Relaxed structures: amorphous SiO2/HfO2 with an oxide layer of 75% Ti and 25% Ba

Each slab has the added oxide between SiO2 below and HfO2 above. Learned potentials melted, quenched and relaxed it. DFT then relaxed only its middle, for up to 12 steps.

A slab (Ba2Hf24O110Si24Ti6), relaxed in r2SCAN:
166
Lattice="10.5 0 0 0 10.5 0 0 0 29" pbc="T T F"
O 3.506 0.895 5.148
O 6.03 0.002 5.275
O 0.724 1.404 5.298
O 8.492 1.073 5.376
O 3.828 8.836 5.587
Si 4.524 10.298 5.811
Si 2.151 1.126 6.031
O 1.508 7.546 6.148
Si 7.138 0.727 6.221
Si 9.848 1.529 6.155
O 7.426 4.479 6.204
O 4.62 3.964 6.26
O 1.972 4.996 6.357
O 9.909 5.659 6.438
O 9.697 3.078 6.562
Si 2.565 8.672 6.631
O 6.497 2.115 6.791
Si 0.924 6.165 6.822
O 1.912 10.171 6.753
O 2.488 2.455 6.927
Si 6.124 3.7 6.863
Si 3.104 3.962 6.927
Si 8.919 4.444 6.91
O 4.598 0.019 7.449
O 7.571 10.186 7.404
O 9.974 0.565 7.468
O 3.237 8.404 8.105
Si 8.942 10.105 8.287
O 6.092 4.233 8.406
O 3.309 4.565 8.392
O 0.801 6.593 8.391
O 8.658 4.427 8.528
O 9.435 8.549 8.521
Si 4.135 9.627 8.734
Si 10.421 7.538 9.334
O 3.052 0.059 9.53
Si 7.308 4.455 9.468
O 8.656 0.238 9.766
O 5.273 9.329 9.844
O 3.23 2.644 9.989
Si 3.284 4.279 9.972
O 7.246 5.907 10.191
O 0.884 8.464 10.242
O 9.683 6.501 10.327
Si 2.616 1.245 10.492
O 4.574 5.179 10.504
O 7.222 3.345 10.677
O 8.131 8.425 10.706
O 3.237 7.497 10.839
O 1.058 1.104 10.902
O 2.09 4.728 10.952
Si 8.263 6.859 10.997
Si 8.361 9.956 11.154
Si 4.392 6.5 11.44
Si 5.607 9.132 11.445
Si 1.791 7.903 11.454
O 5.689 7.481 11.614
O 6.87 10.144 11.804
O 3.34 1.083 11.953
O 5.07 2.894 12.221
Si 6.623 3.315 12.206
O 9.604 10.235 12.194
Si 0.269 0.955 12.332
O 1.079 6.711 12.287
O 9.948 2.284 12.606
O 8.261 6.827 12.636
O 1.889 9.053 12.58
O 4.58 9.509 12.628
O 6.612 4.849 12.724
Ti 2.115 5.183 12.789
O 3.737 5.955 12.834
Si 3.804 2.297 12.958
O 7.347 2.423 13.331
O 2.623 3.34 13.276
Ti 3.094 10.113 13.491
O 1.282 0.737 13.649
Si 7.596 5.715 13.649
O 8.925 4.914 14.154
O 3.878 1.405 14.326
Hf 9.102 2.975 14.257
Ba 0.032 7.716 14.53
O 1.449 5.568 14.55
O 6.817 6.238 14.939
O 0.427 3.066 15.007
Ti 1.922 2.205 15.137
O 3.286 9.356 15.086
O 4.011 6.223 15.637
Ba 6.271 0.595 15.875
O 8.539 2.3 16.073
O 2.786 3.605 16.075
Ti 2.472 5.494 16.059
O 5.871 8.509 16.296
Hf 3.963 8.071 16.442
O 8.603 7.713 16.511
O 1.919 7.428 16.683
O 1.683 1.546 16.791
Hf 6.81 6.821 16.811
O 7.671 4.833 17.708
Hf 8.834 3.103 17.847
O 4.643 1.118 17.943
Ti 2.117 3.005 17.925
O 2.125 5.193 17.924
O 7.657 10.072 17.926
O 0.29 3.654 18.122
O 5.045 6.445 18.07
O 0.271 9.665 18.118
O 3.519 9.05 18.16
Hf 8.966 8.576 18.278
O 7.069 2.229 18.369
O 3.901 3.638 18.374
Hf 1.67 8.188 18.578
Ti 5.343 2.59 18.845
O 10.388 7.078 18.825
O 7.507 7.288 18.905
O 2.111 1.563 19.284
O 9.292 1.636 19.281
Hf 3.807 5.442 19.373
Hf 3.956 0.047 19.543
Hf 0.605 5.295 19.515
Hf 0.425 0.516 19.642
Hf 7.361 0.489 19.637
Hf 7.381 5.49 19.61
O 2.297 6.77 19.819
O 5.674 4.435 20.004
O 9.122 4.522 19.988
O 2.047 9.603 20.117
O 5.687 9.638 20.058
O 9.054 9.659 20.128
O 2.147 4.171 20.154
O 5.468 1.623 20.289
O 0.386 0.257 21.729
O 3.881 0.254 21.733
O 7.385 0.255 21.735
O 0.387 5.505 21.725
O 3.873 5.506 21.725
O 7.377 5.505 21.721
O 0.387 2.979 21.928
O 3.884 2.978 21.926
O 7.388 2.98 21.923
O 0.38 8.23 21.921
O 3.88 8.23 21.927
O 7.382 8.229 21.918
Hf 2.135 4.096 22.214
Hf 5.634 4.095 22.207
Hf 9.138 4.094 22.21
Hf 2.13 9.347 22.214
Hf 5.632 9.347 22.217
Hf 9.133 9.347 22.213
Hf 0.386 1.508 23.317
Hf 3.886 1.51 23.317
Hf 7.387 1.512 23.317
Hf 0.38 6.761 23.31
Hf 3.878 6.757 23.311
Hf 7.379 6.759 23.306
O 2.133 0.216 23.689
O 5.635 0.217 23.69
O 9.14 0.216 23.687
O 2.137 2.659 23.744
O 5.638 2.659 23.736
O 9.136 2.659 23.744
O 2.131 5.467 23.687
O 5.628 5.466 23.676
O 9.131 5.469 23.677
O 2.127 7.909 23.74
O 5.632 7.907 23.739
O 9.128 7.909 23.738

A slab (Ba2Hf24O110Si24Ti6), relaxed in r2SCAN:
166
Lattice="10.5 0 0 0 10.5 0 0 0 29" pbc="T T F"
O 4.682 3.587 5.217
O 3.889 1.062 5.301
O 7.399 4.626 5.329
O 5.248 6.187 5.295
O 4.439 8.883 5.391
O 0.279 1.008 5.734
O 2.062 2.992 5.654
Si 5.783 4.693 5.712
Si 3.622 2.554 5.94
O 9.86 3.636 5.905
O 8.658 9.953 5.99
O 9.553 6.292 6.063
Si 5.192 7.603 6.089
Si 4.602 10.347 6.098
Si 0.587 2.57 6.226
Si 8.778 4.847 6.229
O 6.201 0.14 6.266
O 6.732 8.081 6.366
O 0.325 8.695 6.501
Si 10.162 10.208 6.531
Si 7.301 9.563 6.769
Si 10.303 7.266 7.154
O 5.727 4.439 7.305
O 4.367 7.405 7.46
O 3.867 2.398 7.56
O 4.069 10.345 7.644
O 0.714 2.523 7.841
O 8.222 4.952 7.776
O 1.017 6.368 7.771
O 10.142 0.188 8.085
O 9.318 7.638 8.399
O 7.586 9.566 8.371
Si 6.739 4.906 8.462
Si 4.22 1.172 8.586
O 5.794 1.473 8.899
Si 10.347 1.604 8.852
Si 4.479 6.776 8.933
O 5.905 6.092 9.095
Si 1.539 5.991 9.232
O 8.573 1.581 9.28
O 3.128 5.97 9.311
Si 8.556 8.689 9.384
O 7 3.955 9.696
O 3.305 0.831 9.88
Si 7.051 1.161 9.905
O 4.823 8.051 9.952
O 0.45 2.094 10.249
O 7.529 7.817 10.311
O 0.604 5.698 10.389
O 9.573 9.461 10.352
O 6.606 10.185 10.492
Si 6.153 8.643 10.737
Si 7.326 3.563 11.23
O 6.845 2.028 11.273
Si 2.846 0.331 11.416
O 8.959 3.513 11.413
O 1.335 10.2 11.378
Si 10.147 2.427 11.653
Si 10.261 9.951 11.805
O 3.742 9.59 12.008
O 9.691 0.966 12.186
O 6.699 4.647 12.212
Ba 9.426 6.314 12.287
O 6.031 8.546 12.347
O 3.089 1.597 12.36
O 0.64 3.223 12.621
O 9.862 8.878 12.899
Si 4.943 9.511 13.119
O 5.331 0.508 13.534
O 1.311 5.671 13.531
Si 1.381 4.064 13.772
Ti 3.972 1.725 14.034
Ti 6.521 4.661 14.148
O 8.423 4.765 14.136
O 2.793 3.398 14.18
O 5.646 3.078 14.26
O 5.419 6.121 14.52
O 4.727 8.698 14.52
O 2.955 0.425 14.84
O 1.48 8.479 15.035
O 0.656 3.941 15.249
Hf 1.362 6.562 15.448
Si 5.205 7.415 15.483
Ba 8.874 8.983 15.588
O 9.99 6.305 15.949
O 4.113 2.269 16.024
Hf 9.153 4.321 15.979
O 6.974 4.293 16.091
O 2.889 5.455 16.068
Hf 2.775 9.435 16.106
Ti 5.924 2.705 16.247
O 6.933 1.271 16.271
O 6.602 7.548 16.315
Hf 2.481 3.416 16.375
O 3.923 7.663 16.492
O 9.502 2.513 16.664
O 1.532 7.356 17.536
O 1.575 10.071 17.564
O 1.536 2.306 17.756
O 8.656 10.336 17.824
O 3.508 4.07 17.937
O 8.755 5.101 17.872
O 5.423 10.249 17.858
O 1.266 5.04 18.017
Ti 3.205 6.15 17.964
O 8.846 7.611 17.976
O 5.126 5.851 18.076
Hf 7.039 6.453 18.097
Ti 6.906 0.908 18.168
Hf 10.21 1.437 18.218
O 5.871 2.611 18.175
Ti 10.458 6.49 18.38
O 8.258 2.108 18.938
O 3.471 7.936 19.066
Hf 4.93 4.001 19.421
O 6.777 7.925 19.398
Hf 1.788 9.142 19.372
Hf 8.741 9.08 19.44
Hf 1.911 3.629 19.485
Hf 5.057 9.207 19.477
Hf 8.772 3.92 19.561
O 0.093 7.948 19.616
O 0.01 2.809 19.688
O 6.934 5.006 19.798
O 10.402 10.482 19.82
O 3.269 5.376 19.904
O 10.211 5.425 19.949
O 6.939 10.459 19.902
O 3.55 2.71 20.028
O 3.375 10.32 19.957
O 1.645 4.115 21.57
O 5.144 4.115 21.57
O 8.639 4.117 21.573
O 1.654 9.366 21.567
O 5.156 9.365 21.571
O 8.65 9.367 21.567
O 1.647 1.395 21.76
O 5.148 1.393 21.767
O 8.647 1.397 21.764
O 1.648 6.644 21.764
O 5.151 6.644 21.766
O 8.649 6.645 21.765
Hf 10.397 0.282 22.046
Hf 3.397 0.281 22.05
Hf 6.898 0.281 22.053
Hf 3.398 5.531 22.051
Hf 6.897 5.53 22.054
Hf 10.397 5.531 22.053
Hf 1.645 2.866 23.153
Hf 5.144 2.869 23.156
Hf 8.645 2.867 23.157
Hf 1.651 8.119 23.152
Hf 5.153 8.118 23.157
Hf 8.651 8.118 23.154
O 3.393 4.166 23.528
O 6.888 4.163 23.531
O 10.39 4.162 23.527
O 3.402 9.417 23.528
O 6.904 9.414 23.529
O 10.401 9.414 23.519
O 3.392 1.723 23.576
O 6.896 1.72 23.581
O 10.397 1.719 23.577
O 3.4 6.974 23.576
O 6.902 6.97 23.582
O 10.402 6.972 23.58

A slab (Ba2Hf24O110Si24Ti6), relaxed in r2SCAN:
166
Lattice="10.5 0 0 0 10.5 0 0 0 29" pbc="T T F"
O 6.951 3.549 5.198
O 6.337 0.711 5.268
O 8.089 6.135 5.524
O 4.456 2.57 5.569
O 9.718 8.455 5.581
Si 6.037 2.273 5.71
O 1.895 8.942 5.732
O 7.079 8.586 5.75
O 0.237 0.528 5.875
Si 8.378 7.651 6.116
O 2.039 2.406 6.205
Si 7.242 4.876 6.17
Si 0.393 9.435 6.174
O 4.548 9.423 6.24
Si 6.135 9.835 6.189
O 3.613 6.975 6.26
O 5.799 5.492 6.564
Si 3.227 8.515 6.587
O 9.952 2.892 6.696
Si 0.662 1.818 6.781
Si 3.451 2.865 6.824
O 3.433 4.455 7.106
Si 4.321 5.8 7.13
O 6.229 2.314 7.307
O 8.01 4.345 7.515
O 8.595 7.397 7.703
O 6.647 10.227 7.687
O 0.296 9.447 7.787
Si 8.977 3.139 7.979
O 3.767 2.085 8.242
O 2.76 8.645 8.161
Si 6.831 1.205 8.308
O 0.946 1.65 8.392
O 8.358 1.677 8.41
O 4.397 6.359 8.627
Si 1.286 8.733 8.849
O 0.512 7.299 9.025
Si 9.375 7.128 9.104
O 9.91 3.481 9.271
O 5.838 1.105 9.578
O 8.822 5.68 9.562
Si 4.363 1.791 9.728
Si 0.74 2.658 9.657
O 1.929 3.703 10.055
O 6.196 5.714 10.194
Si 4.754 6.426 10.195
O 1.391 9.553 10.237
O 8.921 8.063 10.37
O 3.248 0.91 10.52
O 4.768 3.098 10.605
Si 7.662 5.22 10.584
O 0.656 1.592 10.873
O 7.437 3.658 10.858
O 5.075 7.873 10.878
Si 1.789 0.414 11.038
O 3.506 5.718 10.971
Si 2.333 4.643 11.341
Si 6.056 3.16 11.647
O 0.935 5.41 11.737
Si 8.668 7.522 11.884
O 8.13 5.956 11.965
O 6.513 1.784 12.266
Si 5.735 8.39 12.299
O 7.399 8.319 12.449
O 1.667 0.218 12.632
O 5.384 9.903 12.594
O 2.767 3.792 12.662
O 5.588 4.188 12.814
O 10.031 7.427 12.768
Si 0.501 6.124 13.135
O 5.254 7.339 13.436
O 3.073 8.766 13.588
Ti 6.185 0.652 13.709
O 1.839 6.482 13.94
Ti 4.021 3.801 14.027
Si 2.046 9.898 13.984
O 7.817 0.415 14.147
O 10.162 5.169 14.17
Ti 3.551 7.124 14.313
Ba 9.861 1.601 14.432
O 5.035 2.223 14.402
Ba 6.954 5.72 14.485
O 0.637 9.4 14.636
O 4.343 5.353 14.761
O 2.575 0.497 15.065
O 5.342 0.027 15.441
Ti 4.131 1.235 15.71
O 3.16 3.183 15.795
O 3.569 7.557 16.013
O 8.67 3.844 16.109
O 8.874 7.066 16.118
Hf 10.117 5.38 16.182
Hf 10.277 8.72 16.274
O 9.277 0.047 16.448
O 0.851 6.959 16.837
O 0.953 4.482 17.475
O 4.037 1.489 17.659
Hf 2.729 3.479 17.721
O 6.953 1.816 17.807
O 6.587 5.379 17.802
Hf 2.768 7.348 17.776
O 1.27 9.228 17.76
O 3.49 5.399 17.913
O 6.728 8.841 17.899
Hf 7.878 3.671 17.957
O 3.77 9.177 17.993
Hf 8.014 10.497 17.993
O 1.522 1.707 18.085
O 9.152 5.345 18.15
O 9.171 8.713 18.076
Hf 7.998 7.067 18.338
Ti 2.793 0.165 18.504
O 9.458 2.956 19.01
O 9.592 0.295 19.333
Hf 5.467 1.845 19.347
O 4.229 3.474 19.258
Hf 5.154 5.353 19.283
Hf 0.314 5.377 19.365
O 4.24 7.19 19.388
Hf 5.322 8.92 19.375
Ti 0.266 1.835 19.476
Hf 0.13 8.867 19.451
O 1.512 7.057 19.642
O 6.751 0.107 19.813
O 4.172 0.234 19.804
O 6.716 3.596 19.795
O 9.503 7.076 19.777
O 1.539 0.01 19.928
O 1.413 3.643 19.875
O 6.692 7.088 19.864
O 0.334 1.849 21.486
O 5.582 1.849 21.492
O 0.334 5.35 21.487
O 5.583 5.349 21.493
O 0.334 8.848 21.488
O 5.584 8.848 21.492
O 2.861 1.844 21.688
O 8.109 1.844 21.688
O 2.861 5.344 21.686
O 8.11 5.345 21.687
O 2.862 8.844 21.684
O 8.112 8.843 21.688
Hf 1.749 0.094 21.971
Hf 6.998 0.093 21.977
Hf 1.749 3.594 21.971
Hf 6.997 3.595 21.976
Hf 1.748 7.094 21.97
Hf 6.998 7.094 21.976
Hf 4.334 1.843 23.077
Hf 9.586 1.844 23.072
Hf 4.333 5.343 23.076
Hf 9.585 5.344 23.073
Hf 4.333 8.843 23.075
Hf 9.586 8.842 23.074
O 0.381 0.098 23.444
O 5.63 0.096 23.449
O 0.381 3.595 23.443
O 0.382 7.097 23.445
O 3.189 0.094 23.499
O 8.441 0.094 23.5
O 3.188 3.595 23.499
O 5.63 3.596 23.451
O 8.441 3.595 23.499
O 3.188 7.094 23.498
O 5.629 7.097 23.45
O 8.44 7.093 23.501

A slab (Ba2Hf24O110Si24Ti6), relaxed in r2SCAN:
166
Lattice="10.5 0 0 0 10.5 0 0 0 29" pbc="T T F"
O 7.549 8.555 5.091
O 10.416 8.448 5.228
O 9.002 6.321 5.272
O 5.518 10.246 5.435
O 6.22 2.295 5.623
Si 8.935 7.883 5.632
O 3.552 1.296 5.732
O 8.865 1.651 5.816
O 2.268 9.375 5.844
O 2.024 6.709 5.885
O 0.997 1.225 5.961
O 0.493 4.634 6.031
Si 5.123 1.172 6.113
O 8.237 4.099 6.082
Si 1.264 8.144 6.131
Si 6.49 9.203 6.17
Si 7.66 2.62 6.335
Si 9.44 5.14 6.301
Si 2.34 0.419 6.367
Si 10.136 1.412 6.786
Si 1.809 5.321 6.751
O 5.609 8.139 7.025
O 3.163 4.462 7.053
O 8.773 8.165 7.241
O 7.305 10.165 7.218
O 9.89 0.076 7.664
O 0.75 8.021 7.681
O 5.156 1.197 7.751
O 10.246 2.674 7.814
O 9.471 5.821 7.778
O 7.465 2.416 7.939
Si 8.641 9.618 7.943
O 2.434 0.303 7.976
O 1.423 5.681 8.304
Si 4.047 4.688 8.445
O 5.323 3.706 8.451
O 4.529 6.225 8.457
Si 0.167 6.698 8.477
Si 5.025 7.752 8.501
Si 6.013 2.256 8.648
O 3.753 8.69 8.918
Si 2.92 10.163 9.371
Si 10.181 2.694 9.458
O 8.485 9.154 9.498
O 6.11 8.076 9.636
O 3.244 3.998 9.733
O 8.005 6.423 9.77
O 3.532 1.154 9.976
O 9.16 1.548 10.019
O 9.658 4.136 9.988
O 10.498 6.963 10.019
O 1.16 2.449 10.069
Si 7.622 7.933 10.141
O 6.193 2.063 10.241
Si 2.745 2.538 10.353
O 1.882 9.659 10.424
Si 8.626 5.198 10.617
O 7.233 4.402 10.935
Ba 2.171 7.472 11.239
Si 8.566 0.929 11.399
O 7.287 10.447 11.401
Si 6.73 2.997 11.469
O 7.619 7.935 11.823
O 2.989 2.679 11.989
O 9.849 0.277 12.134
O 9.114 5.717 12.11
O 4.75 8.635 12.101
O 7.968 2.237 12.232
O 5.515 3.263 12.518
Ti 5.976 9.676 12.517
Si 8.759 7.163 12.729
O 10.082 8.102 12.714
Si 4.248 2.337 12.918
O 4.804 0.784 12.954
Si 10.312 9.656 13.175
O 1.411 9.674 13.472
O 8.237 6.967 14.251
O 6.237 9.839 14.405
O 3.944 2.454 14.522
O 9.445 9.887 14.51
O 2.871 7.32 14.781
Ti 5.01 0.515 14.903
Ti 2.221 9.036 14.968
O 3.615 10.076 15.489
O 5.647 7.304 15.65
Ti 7.403 7.062 15.866
Ba 9.389 3.28 15.953
O 4.134 4.897 16.032
Ti 3.982 6.693 16.069
O 5.576 1.686 16.284
Ti 4.203 3.102 16.341
O 1.059 8.908 16.294
O 0.379 1.217 16.37
Hf 9.543 10.212 16.419
O 8.131 1.073 16.731
O 7.609 5.42 16.677
O 8.002 8.488 16.917
O 2.807 2.586 17.22
O 3.314 7.283 17.679
Hf 6.625 1.481 18.11
O 5.328 3.4 18.084
Hf 1.324 1.483 18.17
O 0.209 3.241 18.158
O 0.361 6.992 18.155
O 5.421 10.199 18.211
Hf 1.663 8.488 18.35
O 0.038 10.069 18.268
O 2.604 10.343 18.279
O 5.938 6.814 18.419
Hf 6.818 4.899 18.526
O 7.875 3.035 18.697
Hf 6.806 8.728 18.697
O 7.765 0.099 19.152
O 8.495 5.303 19.482
O 3.242 5.103 19.658
Hf 4.268 6.798 19.727
Hf 4.054 10.399 19.736
O 2.915 1.763 19.819
Hf 9.65 3.472 19.754
Hf 9.883 6.73 19.789
O 8.444 8.246 19.76
Hf 4.139 3.352 19.851
O 3.104 8.464 19.909
Hf 9.492 10.07 19.933
O 0.012 1.496 20.126
O 5.532 1.572 20.128
O 5.72 4.957 20.281
O 0.464 8.553 20.291
O 5.609 8.591 20.315
O 0.355 5.003 20.354
O 4.436 3.292 21.935
O 9.688 3.295 21.925
O 4.437 6.789 21.934
O 9.688 6.788 21.924
O 4.441 10.289 21.933
O 9.691 10.287 21.924
O 1.716 3.284 22.126
O 6.962 3.288 22.13
O 1.716 6.783 22.129
O 6.964 6.787 22.13
O 1.718 10.284 22.123
O 6.965 10.287 22.125
Hf 0.606 1.533 22.409
Hf 5.853 1.536 22.418
Hf 0.602 5.034 22.411
Hf 5.851 5.038 22.42
Hf 0.605 8.533 22.409
Hf 5.854 8.537 22.418
Hf 3.186 3.283 23.519
Hf 8.44 3.287 23.512
Hf 3.187 6.783 23.519
Hf 8.441 6.785 23.513
Hf 3.188 10.283 23.516
Hf 8.442 10.285 23.51
O 2.041 1.532 23.94
O 4.484 1.537 23.89
O 7.296 1.536 23.94
O 9.735 1.539 23.878
O 2.04 5.031 23.942
O 4.481 5.038 23.893
O 7.294 5.037 23.943
O 9.734 5.039 23.886
O 2.041 8.535 23.94
O 4.483 8.536 23.89
O 7.295 8.538 23.941
O 9.736 8.535 23.881

A slab (Ba2Hf24O110Si24Ti6), relaxed in r2SCAN:
166
Lattice="10.5 0 0 0 10.5 0 0 0 29" pbc="T T F"
O 5.884 4.93 5.178
O 6.747 2.186 5.264
O 7.482 9.965 5.33
O 4.007 6.961 5.462
O 6.456 7.503 5.476
O 4.28 2.982 5.627
O 2.395 1.121 5.746
O 2.08 8.963 5.67
Si 5.82 3.424 5.833
O 1.711 3.65 5.83
O 1.597 6.34 5.799
Si 5.43 6.338 5.905
Si 7.099 0.85 6.13
Si 7.484 8.54 6.142
O 9.919 5.189 6.249
Si 2.645 7.499 6.152
O 8.898 7.745 6.188
Si 2.865 2.581 6.267
Si 1.023 4.974 6.441
Si 1.762 10.338 6.501
O 0.201 0.15 6.83
O 5.765 0.5 7.03
Si 9.241 6.435 7.079
O 8.332 1.097 7.15
O 6.34 3.605 7.374
O 5.428 6.012 7.52
O 7.07 8.876 7.69
O 7.943 5.783 7.77
O 2.886 7.628 7.756
O 3.097 2.569 7.866
O 2.472 10.2 7.944
Si 9.657 0.679 7.96
O 1.308 4.886 8.043
Si 6.574 5.019 8.157
O 10.321 6.966 8.2
Si 6.027 9.979 8.28
Si 3.154 8.936 8.678
O 10.076 2.051 8.755
O 4.735 9.194 8.808
Si 0.451 5.744 9.124
O 9.412 10.07 9.093
Si 3.223 2.716 9.452
O 6.421 0.32 9.633
O 6.49 4.983 9.737
O 10.11 4.502 9.805
O 4.018 1.407 9.992
Si 0.082 2.946 9.987
O 4.073 3.994 9.993
O 1.759 2.823 10.186
O 1.322 6.452 10.235
O 8.348 7.791 10.158
O 2.682 8.694 10.192
Si 9.162 9.123 10.453
Si 5.502 1.211 10.635
Si 5.522 4.155 10.728
O 6.188 2.674 10.839
Si 1.5 7.889 10.964
O 0.207 8.807 10.981
O 10.237 2.433 11.488
O 8.39 9.889 11.648
Ba 6.581 7.734 11.769
O 5.34 0.629 12.147
O 5.544 5.036 12.063
O 2.035 7.4 12.41
Hf 1.401 2.767 12.653
O 1.812 4.647 12.686
O 2.94 1.566 12.972
Si 1.424 6.133 13.247
O 10.308 6.269 13.201
Ba 8.374 1.116 13.334
Si 4.516 1.423 13.405
O 5.087 2.932 13.546
O 7.43 6.031 13.733
Ti 6.053 4.523 13.838
O 0.237 2.51 14.217
O 7.517 3.469 14.34
O 4.404 8.14 14.386
Ti 9.029 6.345 14.482
O 4.901 0.5 14.676
O 2.087 6.27 14.717
O 4.852 5.319 14.959
Ti 3.762 6.718 15.231
O 9.178 8.055 15.169
O 10.289 10.472 15.186
O 9.622 4.956 15.534
Ti 0.287 1.66 15.826
Ti 8.332 3.758 15.944
Hf 4.884 9.408 15.888
Si 10.075 9.094 16.03
O 2.016 1.448 16.075
O 8.559 1.835 16.24
O 6.643 8.696 16.166
O 0.952 8.391 16.479
O 7.161 4.95 16.6
O 3.832 7.619 16.866
O 9.231 9.577 17.393
O 3.746 10.158 17.539
O 0.374 2.617 17.602
O 5.788 2.795 17.708
O 8.828 6.761 17.85
Hf 7.404 1.642 17.986
Hf 7.512 8.463 17.979
Hf 2.279 8.567 17.97
O 6.434 10.357 17.989
Hf 2.197 1.613 18.087
O 8.369 3.501 18.122
O 2.878 3.641 18.116
O 6.332 6.783 18.078
O 1.211 10.332 18.148
O 1.671 6.402 18.204
Ti 7.632 5.312 18.351
Si 2.327 5.027 18.795
O 8.937 1.305 19.343
Hf 4.866 3.256 19.345
Hf 9.997 3.144 19.392
Hf 10.187 6.806 19.364
Hf 10.158 10.159 19.403
Hf 4.937 10.323 19.368
O 3.741 1.508 19.455
Hf 4.986 6.934 19.484
O 3.766 8.51 19.511
O 3.743 5.315 19.555
O 9.117 5.109 19.703
O 9.003 8.501 19.666
O 1.107 4.688 19.829
O 6.298 4.907 19.786
O 1.046 8.433 19.775
O 6.302 8.591 19.841
O 0.983 1.63 19.885
O 6.243 1.597 19.896
O 5.135 3.249 21.511
O 10.384 3.249 21.517
O 5.137 6.749 21.505
O 10.386 6.748 21.507
O 5.139 10.259 21.509
O 10.388 10.262 21.507
O 2.409 3.248 21.711
O 7.66 3.252 21.714
O 2.409 6.746 21.695
O 7.66 6.754 21.702
O 2.413 10.252 21.698
O 7.663 10.256 21.705
Hf 1.293 1.499 21.997
Hf 6.544 1.503 21.999
Hf 1.292 4.997 21.996
Hf 6.545 5.002 21.994
Hf 1.297 8.5 21.984
Hf 6.547 8.504 21.992
Hf 3.88 3.247 23.094
Hf 9.128 3.251 23.1
Hf 3.877 6.747 23.084
Hf 9.129 6.752 23.089
Hf 3.878 10.249 23.088
Hf 9.132 10.253 23.092
O 2.729 1.495 23.523
O 5.168 1.501 23.468
O 7.981 1.502 23.528
O 10.42 1.499 23.471
O 2.73 5.002 23.52
O 5.168 5.001 23.46
O 7.979 5.007 23.522
O 10.419 5.004 23.468
O 2.73 8.497 23.509
O 5.168 8.5 23.456
O 7.981 8.503 23.52
O 10.42 8.504 23.451
